Relaxed structures: R-3m Sr3V2O8(0001) on R-3c AlF3(0001)

3 cells of Sr3V2O8(0001) on 4 of AlF3(0001), with [01-10] along [1-210]; the film is strained by −0.8% and −0.8% in the plane and +0.7% along its normal. The learned potential PET-MAD placed the film on the substrate, for up to three pairs of terminations. DFT then relaxed up to 6 Å on each side of the interface, with the rest of the substrate held and the rest of the film rigid, and the same atoms of each slab alone.

The interface (36 Al, 108 F, 72 O, 27 Sr and 18 V atoms), relaxed in r2SCAN+rVV10:
261
Lattice="-9.5902 0 0 4.7951 -8.3054 0 0 0 53.76" pbc="T T F"
F -2.363 -6.904 6.815
F -4.76 -2.751 6.815
F 2.723 -6.011 7.024
F 0.325 -1.858 7.024
F 1.335 -8.228 7.413
F -1.063 -4.075 7.413
Al 2.224 -7.052 8.2
Al -0.174 -2.899 8.2
Al -2.379 -6.89 8.425
Al -4.777 -2.737 8.425
F -3.902 -6.656 9.228
F -4.333 -4.217 9.216
F -6.3 -2.504 9.228
F -6.731 -0.065 9.216
F 2.954 -8.279 9.341
F 0.884 -6.622 9.311
F 0.557 -4.127 9.341
F -1.514 -2.469 9.311
F 3.282 -5.855 9.4
F -1.46 -5.789 9.374
F 0.885 -1.702 9.4
F -3.857 -1.637 9.374
Al -4.873 -5.567 10.354
Al 0.04 -5.494 10.379
Al -7.271 -1.414 10.354
Al -2.357 -1.341 10.379
F -5.273 -6.929 11.432
F -0.502 -6.91 11.395
F -3.378 -5.261 11.365
F 1.463 -5.271 11.432
F -5.736 -4.387 11.4
F -0.949 -4.408 11.418
F -7.67 -2.777 11.432
F -2.899 -2.757 11.395
F -5.776 -1.108 11.365
F -0.934 -1.119 11.432
F -3.347 -0.256 11.418
F -8.133 -0.234 11.4
Al -0.01 -8.302 12.443
Al -2.408 -4.149 12.443
Al -7.184 -4.154 12.466
Al -9.582 -0.001 12.466
F -1.441 -8.033 13.497
F 3.354 -8.033 13.497
F -3.839 -7.194 13.497
F 0.956 -7.194 13.497
F -1.913 -5.537 13.497
F 2.882 -5.537 13.497
F -3.839 -3.88 13.497
F 0.956 -3.88 13.497
F -6.236 -3.041 13.497
F -1.441 -3.041 13.497
F -4.311 -1.384 13.497
F 0.484 -1.384 13.497
Al -2.398 -6.921 14.537
Al 2.398 -6.921 14.537
Al -4.795 -2.768 14.537
Al 0 -2.768 14.537
F -0.957 -6.649 15.577
F 3.839 -6.649 15.577
F -3.354 -5.809 15.577
F 1.441 -5.809 15.577
F -5.28 -4.153 15.577
F -0.485 -4.153 15.577
F -3.354 -2.496 15.577
F 1.441 -2.496 15.577
F -5.752 -1.657 15.577
F -0.957 -1.657 15.577
F -7.677 0 15.577
F -2.882 0 15.577
Al -4.795 -5.537 16.617
Al 0 -5.537 16.617
Al -7.193 -1.384 16.617
Al -2.398 -1.384 16.617
F -4.311 -6.921 17.657
F 0.484 -6.921 17.657
F -6.236 -5.264 17.657
F -1.441 -5.264 17.657
F -3.839 -4.425 17.657
F 0.957 -4.425 17.657
F -6.708 -2.768 17.657
F -1.913 -2.768 17.657
F -8.634 -1.112 17.657
F -3.839 -1.112 17.657
F -6.236 -0.273 17.657
F -1.441 -0.273 17.657
Al -2.398 -4.153 18.697
Al 2.398 -4.153 18.697
Al -4.795 0 18.697
Al 0 0 18.697
F -3.354 -8.033 19.737
F 1.441 -8.033 19.737
F -0.957 -7.194 19.737
F 3.839 -7.194 19.737
F -2.882 -5.537 19.737
F 1.913 -5.537 19.737
F -5.752 -3.88 19.737
F -0.957 -3.88 19.737
F -3.354 -3.041 19.737
F 1.441 -3.041 19.737
F -5.28 -1.384 19.737
F -0.485 -1.384 19.737
Al -2.411 -6.917 20.77
Al 2.408 -6.921 20.797
Al -4.798 -2.762 20.772
Al 0.002 -2.78 20.795
F -1.923 -8.304 21.794
F -3.873 -6.678 21.806
F 0.954 -6.659 21.813
F -1.464 -5.798 21.784
F -4.334 -4.128 21.822
F -6.251 -2.51 21.817
F -3.847 -1.657 21.827
F -8.635 -1.648 21.845
F -1.888 -0.019 21.829
F -6.229 -5.793 21.865
F 0.46 -4.166 21.863
F -1.436 -2.504 21.851
Al -7.152 -1.359 22.849
Al -0.065 -5.613 22.88
Al -4.733 -5.501 22.882
Al -2.417 -1.415 22.882
F -0.567 -7.036 23.818
F -3.299 -5.257 23.805
F -5.327 -6.867 23.945
F 1.431 -5.349 23.906
F -7.707 -2.73 23.911
F -5.764 -1.093 23.886
F -3.269 -0.24 23.892
F -0.962 -4.567 23.981
F -2.903 -2.756 23.964
F -0.948 -1.131 23.962
F -8.106 -0.25 23.956
F -5.732 -4.431 24.054
Al -4.795 -8.27 24.792
Al 2.315 -4.163 24.787
Al -4.672 -0.008 24.971
Al -2.267 -3.995 25.118
F -1.124 -3.057 25.896
F 0.669 -7.091 25.962
F -4.604 -1.313 26.008
F -3.3 -4.757 26.162
F 1.883 -3.965 26.322
F -4.664 -7.991 26.369
Sr -4.138 -5.942 28.508
Sr 0.459 -3.159 28.488
Sr -4.125 -0.313 28.487
O -1.544 -7.316 28.655
O -6.235 -4.62 28.724
O -1.587 -1.745 28.747
O 2.854 -7.356 28.84
O -6.897 -1.946 28.765
O -1.957 -4.606 28.924
O 0.6 -5.611 29.127
O -4.234 -2.747 29.051
O -8.99 -0.067 29.192
V -5.854 -3.12 29.43
V -1.033 -5.918 29.504
V -1.046 -0.323 29.525
O -4.495 -5.866 30.79
O 0.257 -3.103 30.782
O -4.513 -0.383 30.778
Sr 2.372 -5.793 30.932
Sr -2.525 -3.005 30.933
Sr -7.226 -0.358 30.933
O -6.143 -3.204 31.127
O -1.333 -6.125 31.17
O -1.412 -0.432 31.192
V -4.271 -5.872 32.473
V 0.499 -3.099 32.464
V -4.282 -0.329 32.466
O -3.387 -7.226 33.005
O 1.238 -7.181 32.979
O -3.536 -4.422 32.989
O 1.406 -4.443 32.992
O -8.356 -1.651 32.982
O -3.391 -1.673 33.019
O -5.843 -5.967 33.124
O -1.066 -3.21 33.121
O -5.846 -0.448 33.126
Sr -1.086 -5.871 33.604
Sr -5.881 -3.103 33.604
Sr -1.086 -0.334 33.604
Sr 2.112 -5.872 35.048
Sr -2.683 -3.103 35.048
Sr -7.478 -0.335 35.048
O -4.967 -7.324 35.641
O -0.403 -7.319 35.644
O -2.681 -5.736 35.642
O -5.198 -4.551 35.644
O -0.172 -4.556 35.641
O -7.476 -2.968 35.642
O -4.967 -1.787 35.641
O -0.403 -1.782 35.644
O -2.68 -0.2 35.642
V -4.281 -5.871 36.234
V 0.514 -3.103 36.234
V -4.281 -0.334 36.234
O 2.111 -5.873 37.475
O -2.685 -3.104 37.475
O -7.48 -0.336 37.475
Sr -1.087 -5.869 37.704
Sr -5.883 -3.101 37.704
Sr -1.087 -0.332 37.704
O -4.279 -5.874 37.934
O 0.516 -3.105 37.934
O -4.279 -0.337 37.934
V 2.112 -5.871 39.175
V -2.684 -3.103 39.175
V -7.479 -0.334 39.175
O -1.998 -7.186 39.765
O 3.03 -7.19 39.766
O 0.51 -6.006 39.767
O -6.793 -4.417 39.765
O -1.765 -4.421 39.766
O -4.285 -3.237 39.767
O -6.56 -1.653 39.766
O -1.998 -1.649 39.765
O -9.08 -0.469 39.767
Sr -4.283 -5.871 40.362
Sr 0.512 -3.103 40.362
Sr -4.283 -0.334 40.362
Sr -1.085 -5.872 41.805
Sr -5.88 -3.103 41.805
Sr -1.085 -0.335 41.805
O 1.4 -7.269 42.294
O -3.395 -4.501 42.294
O -8.19 -1.732 42.294
O -3.554 -7.261 42.443
O -5.873 -5.781 42.391
O 1.241 -4.493 42.443
O -1.078 -3.013 42.391
O -3.554 -1.724 42.443
O -5.873 -0.244 42.391
V 2.111 -5.869 42.95
V -2.685 -3.101 42.95
V -7.48 -0.332 42.95
O -1.017 -6.16 44.222
O -5.812 -3.391 44.222
O -1.017 -0.623 44.222
Sr -4.252 -5.649 44.49
Sr 0.543 -2.881 44.49
Sr -4.252 -0.113 44.49
O 2.052 -6.085 44.635
O -2.743 -3.316 44.635
O -7.538 -0.548 44.635
V -1.05 -5.849 45.904
V -5.845 -3.08 45.904
V -1.05 -0.312 45.904
O -5.318 -7.053 46.32
O -0.523 -4.284 46.32
O -5.318 -1.516 46.32
O -2.63 -6.087 46.488
O -7.426 -3.318 46.488
O -2.63 -0.55 46.488
O -0.046 -6.991 46.666
O -4.841 -4.222 46.666
O -0.046 -1.454 46.666
Sr 2.172 -5.82 46.926
Sr -2.623 -3.051 46.926
Sr -7.418 -0.283 46.926

The strained slab of R-3m Sr3V2O8(0001) alone (72 O, 27 Sr and 18 V atoms), relaxed in r2SCAN+rVV10:
117
Lattice="-9.5902 0 0 4.7951 -8.3054 0 0 0 32" pbc="T T F"
Sr -4.235 -5.886 6.79
Sr 0.564 -3.112 6.789
Sr -4.234 -0.337 6.791
O -1.572 -7.325 7.04
O -6.36 -4.556 7.037
O -1.564 -1.79 7.037
O 2.722 -7.401 7.201
O -2.077 -4.632 7.194
O -6.87 -1.863 7.197
O 0.538 -5.557 7.355
O -4.255 -2.779 7.361
O -9.05 -0.019 7.364
V -1.079 -5.877 7.79
V -5.871 -3.107 7.791
V -1.077 -0.344 7.793
O -4.515 -5.912 9.071
O 0.283 -3.153 9.07
O -4.519 -0.374 9.071
Sr 2.285 -5.777 9.223
Sr -2.508 -3.016 9.223
Sr -7.302 -0.245 9.225
O -1.321 -6.036 9.476
O -6.115 -3.272 9.477
O -1.321 -0.513 9.478
V -4.305 -5.861 10.759
V 0.491 -3.093 10.758
V -4.305 -0.323 10.759
O -3.422 -7.208 11.312
O 1.241 -7.185 11.265
O -3.555 -4.417 11.267
O 1.375 -4.439 11.314
O -3.422 -1.671 11.311
O -8.349 -1.649 11.264
O -5.875 -5.949 11.409
O -1.079 -3.181 11.409
O -5.874 -0.41 11.411
Sr -1.108 -5.859 11.901
Sr -5.903 -3.09 11.901
Sr -1.108 -0.322 11.901
Sr 2.091 -5.859 13.345
Sr -2.705 -3.091 13.345
Sr -7.5 -0.322 13.345
O -4.989 -7.312 13.938
O -0.425 -7.307 13.941
O -2.702 -5.724 13.939
O -5.22 -4.539 13.941
O -0.194 -4.543 13.938
O -7.497 -2.956 13.939
O -4.989 -1.775 13.938
O -0.425 -1.77 13.941
O -2.702 -0.187 13.939
V -4.303 -5.859 14.531
V 0.492 -3.09 14.531
V -4.303 -0.322 14.531
O 2.089 -5.861 15.772
O -2.706 -3.092 15.772
O -7.501 -0.324 15.772
Sr -1.109 -5.857 16.001
Sr -5.904 -3.088 16.001
Sr -1.109 -0.32 16.001
O -4.301 -5.861 16.231
O 0.495 -3.093 16.231
O -4.301 -0.324 16.231
V 2.09 -5.859 17.472
V -2.705 -3.09 17.472
V -7.5 -0.322 17.472
O -2.019 -7.173 18.062
O 3.009 -7.178 18.063
O 0.489 -5.994 18.064
O -6.815 -4.405 18.062
O -1.786 -4.409 18.063
O -4.306 -3.225 18.064
O -6.582 -1.641 18.063
O -2.019 -1.636 18.062
O -9.101 -0.457 18.064
Sr -4.304 -5.859 18.658
Sr 0.491 -3.09 18.658
Sr -4.304 -0.322 18.658
Sr -1.106 -5.859 20.102
Sr -5.901 -3.091 20.102
Sr -1.106 -0.322 20.102
O 1.378 -7.257 20.591
O -3.417 -4.488 20.591
O -8.212 -1.72 20.591
O -3.575 -7.249 20.74
O -5.895 -5.769 20.688
O 1.22 -4.48 20.74
O -1.099 -3 20.688
O -3.575 -1.712 20.74
O -5.895 -0.232 20.688
V 2.089 -5.857 21.247
V -2.706 -3.088 21.247
V -7.501 -0.32 21.247
O -1.039 -6.147 22.519
O -5.834 -3.379 22.519
O -1.039 -0.611 22.519
Sr -4.273 -5.637 22.787
Sr 0.522 -2.869 22.787
Sr -4.273 -0.1 22.787
O 2.03 -6.072 22.932
O -2.765 -3.304 22.932
O -7.56 -0.535 22.932
V -1.071 -5.836 24.201
V -5.867 -3.068 24.201
V -1.071 -0.3 24.201
O -5.34 -7.04 24.617
O -0.545 -4.272 24.617
O -5.34 -1.503 24.617
O -2.652 -6.075 24.785
O -7.447 -3.306 24.785
O -2.652 -0.538 24.785
O -0.068 -6.978 24.963
O -4.863 -4.21 24.963
O -0.068 -1.441 24.963
Sr 2.15 -5.807 25.223
Sr -2.645 -3.039 25.223
Sr -7.44 -0.27 25.223

The interface (36 Al, 108 F, 72 O, 27 Sr and 18 V atoms), relaxed in r2SCAN+rVV10:
261
Lattice="-9.5902 0 0 4.7951 -8.3054 0 0 0 56" pbc="T T F"
F 2.425 -6.735 6.882
F 0.027 -2.582 6.882
Al 2.452 -6.866 8.507
Al 0.054 -2.714 8.507
F -4.001 -6.348 9.159
F -1.356 -5.573 9.23
F -6.399 -2.195 9.159
F -3.754 -1.42 9.23
F 3.098 -8.258 9.267
F 0.938 -6.662 9.275
F -6.295 -5.58 9.309
F 0.7 -4.105 9.267
F -1.46 -2.51 9.275
F -8.692 -1.428 9.309
Al -0.079 -5.516 10.306
Al -2.476 -1.363 10.306
Al -4.809 -5.612 10.409
Al -7.207 -1.459 10.409
F -3.366 -5.192 11.342
F -5.726 -4.38 11.339
F -5.763 -1.04 11.342
F -8.123 -0.228 11.339
F -5.352 -6.941 11.417
F -0.512 -6.894 11.38
F 1.435 -5.284 11.354
F -0.906 -4.34 11.421
F -7.749 -2.789 11.417
F -2.909 -2.741 11.38
F -0.963 -1.131 11.354
F -3.304 -0.188 11.421
Al 0.009 -8.269 12.412
Al 2.387 -4.186 12.421
Al -2.388 -4.117 12.412
Al -0.01 -0.033 12.421
F -3.843 -7.209 13.448
F 2.913 -5.56 13.438
F -1.931 -5.532 13.445
F -6.241 -3.057 13.448
F -4.329 -1.379 13.445
F 0.515 -1.407 13.438
F 3.354 -8.067 13.484
F -1.442 -8.03 13.464
F 0.946 -7.163 13.48
F -3.839 -3.878 13.464
F 0.956 -3.914 13.484
F -1.452 -3.01 13.48
Al -2.398 -6.921 14.507
Al 2.398 -6.921 14.507
Al -4.795 -2.768 14.507
Al 0 -2.768 14.507
F -0.957 -6.649 15.547
F 3.839 -6.649 15.547
F -3.354 -5.809 15.547
F 1.441 -5.809 15.547
F -5.28 -4.153 15.547
F -0.485 -4.153 15.547
F -3.354 -2.496 15.547
F 1.441 -2.496 15.547
F -5.752 -1.657 15.547
F -0.957 -1.657 15.547
F -7.677 0 15.547
F -2.882 0 15.547
Al -4.795 -5.537 16.587
Al 0 -5.537 16.587
Al -7.193 -1.384 16.587
Al -2.398 -1.384 16.587
F -4.311 -6.921 17.627
F 0.484 -6.921 17.627
F -6.236 -5.264 17.627
F -1.441 -5.264 17.627
F -3.839 -4.425 17.627
F 0.957 -4.425 17.627
F -6.708 -2.768 17.627
F -1.913 -2.768 17.627
F -8.634 -1.112 17.627
F -3.839 -1.112 17.627
F -6.236 -0.273 17.627
F -1.441 -0.273 17.627
Al -2.398 -4.153 18.667
Al 2.398 -4.153 18.667
Al -4.795 0 18.667
Al 0 0 18.667
F -3.354 -8.033 19.707
F 1.441 -8.033 19.707
F -0.957 -7.194 19.707
F 3.839 -7.194 19.707
F -2.882 -5.537 19.707
F 1.913 -5.537 19.707
F -5.752 -3.88 19.707
F -0.957 -3.88 19.707
F -3.354 -3.041 19.707
F 1.441 -3.041 19.707
F -5.28 -1.384 19.707
F -0.485 -1.384 19.707
Al -2.398 -6.921 20.747
Al 2.398 -6.921 20.747
Al -4.795 -2.768 20.747
Al 0 -2.768 20.747
F 2.903 -8.303 21.776
F 0.932 -6.694 21.785
F -3.836 -6.621 21.796
F -6.239 -5.789 21.798
F -1.446 -5.823 21.809
F 0.46 -4.165 21.808
F -4.319 -4.133 21.808
F -6.245 -2.51 21.772
F -1.431 -2.51 21.82
F -3.814 -1.668 21.812
F 0.943 -1.648 21.768
F -6.706 -0.016 21.763
Al -0.006 -5.573 22.835
Al -7.206 -1.405 22.811
Al -2.342 -1.358 22.84
Al -4.783 -5.507 22.874
F 1.523 -5.375 23.778
F -7.752 -2.841 23.806
F -5.752 -1.133 23.828
F -8.117 -0.262 23.814
F -0.558 -6.951 23.933
F -5.328 -6.886 23.864
F -3.316 -5.192 23.852
F -0.968 -4.51 23.937
F -0.915 -1.053 23.886
F -3.313 -0.245 23.881
F -5.721 -4.346 23.964
F -2.865 -2.671 23.963
Al -4.76 -0.047 24.846
Al -4.679 -8.204 24.942
Al 2.356 -4.209 24.9
Al -2.388 -4.042 24.951
F 0.748 -4.481 25.831
F -3.825 -7.127 25.887
F 0.926 -7.111 25.89
F 0.569 -1.33 25.926
F 3.367 -8.11 26.007
F 3.014 -5.496 26.025
F -1.187 -3.093 25.957
F -3.369 -4.332 26.233
F -7.205 -2.979 26.186
F -4.928 -1.006 26.168
Al 0.513 -2.917 26.604
Al 2.402 -6.925 26.756
F 0.472 -2.905 28.235
F 2.173 -6.976 28.353
Sr 1.199 -7.677 30.717
Sr -3.576 -4.862 30.684
Sr 1.147 -2.188 30.686
O -5.807 -3.632 30.949
O -3.697 -7.356 30.952
O -1.021 -6.395 30.964
O 1.124 -4.694 31.03
O -3.696 -1.89 31.014
O -1.009 -0.834 30.969
O 3.296 -6.453 31.342
O -1.445 -3.674 31.284
O -6.314 -0.933 31.28
V 4.392 -7.707 31.677
V -0.417 -4.978 31.692
V -5.24 -2.198 31.674
O 1.244 -8.003 32.988
O -3.556 -5.178 32.964
O 1.227 -2.456 32.98
Sr -2.115 -7.557 33.114
Sr 2.726 -4.765 33.131
Sr -2.083 -2.01 33.116
O 4.594 -7.995 33.356
O -0.314 -5.258 33.375
O -5.131 -2.481 33.36
V 1.179 -7.754 34.668
V -3.615 -4.975 34.653
V 1.176 -2.216 34.663
O -0.43 -7.864 35.216
O 1.896 -6.287 35.162
O -5.222 -5.088 35.208
O -2.907 -3.511 35.164
O -0.434 -2.317 35.212
O -7.691 -0.756 35.168
O -2.721 -6.27 35.301
O -7.523 -3.511 35.318
O -2.712 -0.736 35.318
Sr 4.379 -7.746 35.798
Sr -0.416 -4.977 35.798
Sr -5.212 -2.209 35.798
Sr -2.013 -7.746 37.242
Sr 2.782 -4.978 37.242
Sr -2.013 -2.209 37.242
O 2.784 -7.611 37.835
O -4.297 -6.43 37.835
O 0.266 -6.426 37.838
O -2.011 -4.843 37.835
O -4.529 -3.657 37.838
O 0.498 -3.662 37.835
O -6.806 -2.074 37.835
O -4.297 -0.893 37.835
O 0.266 -0.889 37.838
V 1.183 -7.746 38.428
V -3.612 -4.978 38.428
V 1.183 -2.209 38.428
O -2.015 -7.748 39.669
O 2.78 -4.979 39.669
O -2.015 -2.211 39.669
Sr 4.377 -7.744 39.898
Sr -0.418 -4.975 39.898
Sr -5.213 -2.207 39.898
O 1.186 -7.748 40.128
O -3.609 -4.98 40.128
O 1.186 -2.212 40.128
V -2.014 -7.746 41.369
V 2.781 -4.978 41.369
V -2.014 -2.209 41.369
O -3.615 -7.881 41.961
O -5.89 -6.296 41.96
O -1.328 -6.292 41.958
O 1.18 -5.112 41.961
O -6.123 -3.524 41.958
O -1.095 -3.528 41.96
O -3.615 -2.344 41.961
O -5.89 -0.759 41.96
O -1.328 -0.755 41.958
Sr 1.182 -7.746 42.555
Sr -3.613 -4.977 42.555
Sr 1.182 -2.209 42.555
Sr 4.38 -7.746 43.999
Sr -0.415 -4.978 43.999
Sr -5.21 -2.209 43.999
O 2.069 -6.375 44.487
O -2.726 -3.607 44.487
O -7.521 -0.839 44.487
O -0.408 -7.656 44.585
O -2.884 -6.368 44.637
O -5.203 -4.887 44.585
O 1.911 -3.599 44.637
O -0.408 -2.119 44.585
O -2.884 -0.831 44.637
V -2.015 -7.744 45.144
V 2.78 -4.976 45.144
V -2.015 -2.207 45.144
O 4.448 -8.035 46.416
O -0.347 -5.266 46.416
O -5.143 -2.498 46.416
Sr 1.213 -7.524 46.684
Sr -3.582 -4.756 46.684
Sr -8.377 -1.987 46.684
O -2.073 -7.96 46.829
O 2.722 -5.191 46.829
O -2.073 -2.423 46.829
V 4.415 -7.724 48.097
V -0.38 -4.955 48.097
V -5.175 -2.187 48.097
O -4.649 -6.159 48.514
O 0.146 -3.391 48.514
O -4.649 -0.622 48.514
O 2.834 -7.962 48.681
O -1.961 -5.193 48.681
O -6.756 -2.425 48.681
O 0.623 -6.097 48.86
O -4.172 -3.329 48.86
O -8.967 -0.56 48.86
Sr -1.954 -7.694 49.12
Sr 2.841 -4.926 49.12
Sr -1.954 -2.157 49.12
